Relaxed surfaces of Fe3Al2B2 (Cmmm)

Miller indices refer to the conventional cell with roughly a = 2.9 Å, b = 16.5 Å, c = 2.9 Å. A slab's termination, or an adsorbate's site, needn't be the most stable one. Unless it was free, the lattice is the bulk crystal's, which may come from another functional.

A (010) slab (8 Al, 8 B and 12 Fe atoms), relaxed in r2SCAN with the first 12 atoms held:
28
Lattice="2.8907 0 0 0 5.6556 0 0 0 29.5763" pbc="T T F"
Fe 1.445 0 12.477
Fe 1.445 2.828 12.477
Al 0 1.414 13.94
Al 0 4.242 13.94
Fe 1.445 0 15.636
Fe 1.445 2.828 15.636
B 0 1.414 16.265
B 0 4.242 16.265
B 1.445 1.414 17.255
B 1.445 4.242 17.255
Fe 0 0 17.884
Fe 0 2.828 17.884
Fe 0 0 7.134
Fe 0 2.828 7.134
B 1.445 1.414 7.629
B 1.445 4.242 7.629
B 0 1.414 8.67
B 0 4.242 8.67
Fe 1.445 0 9.348
Fe 1.445 2.828 9.348
Al 0 1.414 10.998
Al 0 4.242 10.998
Al 1.445 1.414 19.59
Al 1.445 4.242 19.59
Fe 0 0 21.003
Fe 0 2.828 21.003
Al 1.445 1.414 22.233
Al 1.445 4.242 22.233

A (061) slab (24 Al, 24 B and 36 Fe atoms), relaxed in r2SCAN:
84
Lattice="2.8907 0 0 0 24.1123 0 0 0 24.8831" pbc="T T F"
B 0 4.356 7.19
B 1.445 16.412 7.19
Al 1.445 0.081 7.296
Al 0 7.868 7.321
Al 0 12.137 7.296
Al 1.445 19.924 7.321
Fe 0 2.213 7.363
Fe 1.445 9.974 7.396
Fe 1.445 14.269 7.363
Fe 0 22.03 7.396
B 1.445 3.615 7.539
B 0 15.672 7.539
Fe 1.445 5.736 7.679
Fe 0 17.792 7.679
B 0 6.336 9.077
B 1.445 18.392 9.077
Fe 0 4.207 9.311
Fe 1.445 16.263 9.311
Al 1.445 2.028 9.443
Fe 1.445 12.042 9.396
Al 0 14.084 9.443
Fe 0 24.098 9.396
Al 0 10.031 9.48
Al 1.445 22.087 9.48
Fe 1.445 7.813 9.616
Fe 0 19.869 9.616
B 1.445 5.634 9.798
B 0 17.69 9.798
B 0 8.36 11.073
B 1.445 20.416 11.073
Fe 0 6.222 11.228
Fe 1.445 18.278 11.228
Fe 0 1.976 11.432
Al 0 12.016 11.445
Fe 1.445 14.032 11.432
Al 1.445 24.072 11.445
Al 1.445 4.007 11.452
Al 0 16.063 11.452
Fe 1.445 9.809 11.659
Fe 0 21.865 11.659
B 1.445 7.661 11.778
B 0 19.718 11.778
B 0 10.364 13.105
B 1.445 22.42 13.105
Fe 0 8.217 13.224
Fe 1.445 20.273 13.224
Al 1.445 1.962 13.431
Al 1.445 6.01 13.438
Al 0 14.018 13.431
Al 0 18.066 13.438
Fe 0 3.993 13.451
Fe 1.445 16.049 13.451
Fe 1.445 11.804 13.655
Fe 0 23.86 13.655
B 1.445 9.666 13.81
B 0 21.722 13.81
B 1.445 0.335 15.085
B 0 12.391 15.085
Fe 0 10.213 15.268
Fe 1.445 22.269 15.268
Al 1.445 3.941 15.44
Al 1.445 7.995 15.403
Al 0 15.998 15.44
Al 0 20.051 15.403
Fe 0 5.984 15.488
Fe 1.445 18.04 15.488
Fe 0 1.763 15.572
Fe 1.445 13.819 15.572
B 1.445 11.69 15.806
B 0 23.746 15.806
Fe 1.445 0.233 17.204
Fe 0 12.29 17.204
B 1.445 2.354 17.344
B 0 14.41 17.344
Fe 0 3.757 17.52
Fe 0 8.052 17.487
Fe 1.445 15.813 17.52
Fe 1.445 20.108 17.487
Al 1.445 5.888 17.587
Al 1.445 10.157 17.562
Al 0 17.944 17.587
Al 0 22.214 17.562
B 0 1.613 17.693
B 1.445 13.669 17.693
